Relaxed structures from a DFT study of these cases:
- Mo (Im-3m)
- pseudomorphic Mo on Nb(100)

They can include metastable forms and reference structures, such as a clean host or a free molecule. Learned potentials proposed many of the starting structures, and made any amorphous part.

Whole layers (MoNb10, net moment 0.8 μB), relaxed in r2SCAN+rVV10 with the first 2 atoms held:
11
Lattice="3.2937 0 0 0 3.2937 0 0 0 36.8" pbc="T T F"
Nb 0 0 2
Nb 1.647 1.647 3.647
Nb 3.293 3.293 5.242
Nb 1.645 1.645 6.953
Nb 3.29 3.29 8.572
Nb 1.642 1.642 10.213
Nb 3.289 3.289 11.896
Nb 1.642 1.642 13.494
Nb 3.288 3.288 15.146
Nb 1.641 1.641 16.862
Mo 3.288 3.288 18.177

Whole layers (MoNb10), relaxed in PBEsol with the first 2 atoms held:
11
Lattice="3.2714 0 0 0 3.2714 0 0 0 36.5509" pbc="T T F"
Nb 0 0 1.986
Nb 1.636 1.636 3.622
Nb 0.001 0.001 5.206
Nb 1.639 1.639 6.906
Nb 0.003 0.003 8.512
Nb 1.639 1.639 10.144
Nb 0.004 0.004 11.816
Nb 1.64 1.64 13.394
Nb 0.004 0.004 15.043
Nb 1.64 1.64 16.736
Mo 0.004 0.004 18.028

Whole layers (MoNb10), relaxed in rev-vdW-DF2 with the first 2 atoms held:
11
Lattice="3.2925 0 0 0 3.2925 0 0 0 36.7867" pbc="T T F"
Nb 0 0 1.999
Nb 1.646 1.646 3.646
Nb 0 0 5.242
Nb 1.646 1.646 6.952
Nb 3.292 3.292 8.569
Nb 1.645 1.645 10.211
Nb 3.291 3.291 11.894
Nb 1.644 1.644 13.485
Nb 3.29 3.29 15.139
Nb 1.644 1.644 16.845
Mo 3.29 3.29 18.148

Whole layers (MoNb10, net moment 0.6 μB), relaxed in RPBE with the first 2 atoms held:
11
Lattice="3.3291 0 0 0 3.3291 0 0 0 37.1956" pbc="T T F"
Nb 0 0 2.022
Nb 1.665 1.665 3.686
Nb 0 0 5.297
Nb 1.665 1.665 7.025
Nb 0 0 8.661
Nb 1.665 1.665 10.32
Nb 0 0 12.022
Nb 1.664 1.664 13.633
Nb 0 0 15.299
Nb 1.664 1.664 17.029
Mo 0 0 18.339

Whole layers (Mo2Nb10, net moment 1 μB), relaxed in r2SCAN+rVV10 with the first 2 atoms held:
12
Lattice="3.2937 0 0 0 3.2937 0 0 0 36.8" pbc="T T F"
Nb 0 0 2
Nb 1.647 1.647 3.647
Nb 3.293 3.293 5.244
Nb 1.645 1.645 6.947
Nb 3.291 3.291 8.581
Nb 1.643 1.643 10.22
Nb 3.289 3.289 11.878
Nb 1.642 1.642 13.537
Nb 3.288 3.288 15.145
Nb 1.641 1.641 16.786
Mo 3.288 3.288 18.451
Mo 1.641 1.641 19.727

Whole layers (Mo2Nb10), relaxed in PBEsol with the first 2 atoms held:
12
Lattice="3.2714 0 0 0 3.2714 0 0 0 36.5509" pbc="T T F"
Nb 0 0 1.986
Nb 1.636 1.636 3.622
Nb 3.271 3.271 5.21
Nb 1.633 1.633 6.901
Nb 3.265 3.265 8.523
Nb 1.627 1.627 10.155
Nb 3.259 3.259 11.799
Nb 1.621 1.621 13.452
Nb 3.254 3.254 15.042
Nb 1.618 1.618 16.686
Mo 3.253 3.253 18.33
Mo 1.617 1.617 19.602

Whole layers (Mo2Nb10), relaxed in rev-vdW-DF2 with the first 2 atoms held:
12
Lattice="3.2925 0 0 0 3.2925 0 0 0 36.7867" pbc="T T F"
Nb 0 0 1.999
Nb 1.646 1.646 3.646
Nb 0.001 0.001 5.247
Nb 1.65 1.65 6.947
Nb 0.008 0.008 8.579
Nb 1.658 1.658 10.223
Nb 0.015 0.015 11.877
Nb 1.663 1.663 13.54
Nb 0.018 0.018 15.143
Nb 1.664 1.664 16.793
Mo 0.018 0.018 18.449
Mo 1.664 1.664 19.729

Whole layers (Mo2Nb10), relaxed in RPBE with the first 2 atoms held:
12
Lattice="3.3291 0 0 0 3.3291 0 0 0 37.1956" pbc="T T F"
Nb 0 0 2.022
Nb 1.665 1.665 3.686
Nb 0 0 5.301
Nb 1.664 1.664 7.019
Nb 3.328 3.328 8.669
Nb 1.662 1.662 10.329
Nb 3.326 3.326 12.001
Nb 1.661 1.661 13.683
Nb 3.326 3.326 15.299
Nb 1.661 1.661 16.961
Mo 3.325 3.325 18.635
Mo 1.661 1.661 19.913

Whole layers (Mo3Nb10, net moment 1 μB), relaxed in r2SCAN+rVV10 with the first 2 atoms held:
13
Lattice="3.2937 0 0 0 3.2937 0 0 0 36.8" pbc="T T F"
Nb 0 0 2
Nb 1.647 1.647 3.647
Nb 0 0 5.245
Nb 1.648 1.648 6.953
Nb 0.002 0.002 8.575
Nb 1.65 1.65 10.218
Nb 0.003 0.003 11.884
Nb 1.651 1.651 13.509
Nb 0.004 0.004 15.15
Nb 1.651 1.651 16.811
Mo 0.004 0.004 18.338
Mo 1.651 1.651 19.947
Mo 0.004 0.004 21.222

Whole layers (Mo3Nb10), relaxed in PBEsol with the first 2 atoms held:
13
Lattice="3.2714 0 0 0 3.2714 0 0 0 36.5509" pbc="T T F"
Nb 0 0 1.986
Nb 1.636 1.636 3.622
Nb 0 0 5.209
Nb 1.637 1.637 6.904
Nb 0.003 0.003 8.514
Nb 1.639 1.639 10.147
Nb 0.004 0.004 11.8
Nb 1.641 1.641 13.415
Nb 0.005 0.005 15.05
Nb 1.641 1.641 16.693
Mo 0.006 0.006 18.219
Mo 1.641 1.641 19.816
Mo 0.005 0.005 21.074

Whole layers (Mo3Nb10), relaxed in rev-vdW-DF2 with the first 2 atoms held:
13
Lattice="3.2925 0 0 0 3.2925 0 0 0 36.7867" pbc="T T F"
Nb 0 0 1.999
Nb 1.646 1.646 3.646
Nb 0 0 5.245
Nb 1.647 1.647 6.949
Nb 0 0 8.571
Nb 1.647 1.647 10.215
Nb 0.001 0.001 11.877
Nb 1.647 1.647 13.504
Nb 0.001 0.001 15.148
Nb 1.647 1.647 16.804
Mo 0 0 18.337
Mo 1.647 1.647 19.946
Mo 0 0 21.213

Whole layers (Mo3Nb10), relaxed in RPBE with the first 2 atoms held:
13
Lattice="3.3291 0 0 0 3.3291 0 0 0 37.1956" pbc="T T F"
Nb 0 0 2.022
Nb 1.665 1.665 3.686
Nb 0 0 5.301
Nb 1.665 1.665 7.023
Nb 0 0 8.663
Nb 1.665 1.665 10.323
Nb 0 0 12.006
Nb 1.665 1.665 13.649
Nb 0 0 15.307
Nb 1.665 1.665 16.982
Mo 0.001 0.001 18.521
Mo 1.665 1.665 20.147
Mo 0.001 0.001 21.412

Whole layers (MoNb10), relaxed in r2SCAN+rVV10 with the first 2 atoms held:
11
Lattice="3.2937 0 0 0 3.2937 0 0 0 36.8" pbc="T T F"
Nb 0 0 2
Nb 1.647 1.647 3.647
Nb 0 0 5.243
Nb 1.648 1.648 6.954
Nb 0.002 0.002 8.567
Nb 1.649 1.649 10.213
Nb 0.002 0.002 11.893
Nb 1.648 1.648 13.473
Nb 0.001 0.001 15.166
Mo 1.647 1.647 16.787
Nb 0 0 18.16

Whole layers (MoNb10), relaxed in PBEsol with the first 2 atoms held:
11
Lattice="3.2714 0 0 0 3.2714 0 0 0 36.5509" pbc="T T F"
Nb 0 0 1.986
Nb 1.636 1.636 3.622
Nb 0 0 5.207
Nb 1.636 1.636 6.907
Nb 0.001 0.001 8.508
Nb 1.637 1.637 10.145
Nb 0.001 0.001 11.811
Nb 1.637 1.637 13.383
Nb 0.001 0.001 15.065
Mo 1.637 1.637 16.674
Nb 0.001 0.001 18.048

Whole layers (MoNb10), relaxed in rev-vdW-DF2 with the first 2 atoms held:
11
Lattice="3.2925 0 0 0 3.2925 0 0 0 36.7867" pbc="T T F"
Nb 0 0 1.999
Nb 1.646 1.646 3.646
Nb 0 0 5.243
Nb 1.646 1.646 6.952
Nb 0 0 8.565
Nb 1.646 1.646 10.212
Nb 0 0 11.888
Nb 1.646 1.646 13.472
Nb 0 0 15.162
Mo 1.646 1.646 16.783
Nb 0 0 18.167

Whole layers (MoNb10), relaxed in RPBE with the first 2 atoms held:
11
Lattice="3.3291 0 0 0 3.3291 0 0 0 37.1956" pbc="T T F"
Nb 0 0 2.022
Nb 1.665 1.665 3.686
Nb 0 0 5.299
Nb 1.665 1.665 7.026
Nb 0.001 0.001 8.656
Nb 1.665 1.665 10.321
Nb 0.001 0.001 12.017
Nb 1.665 1.665 13.616
Nb 0.001 0.001 15.322
Mo 1.665 1.665 16.961
Nb 0.001 0.001 18.343
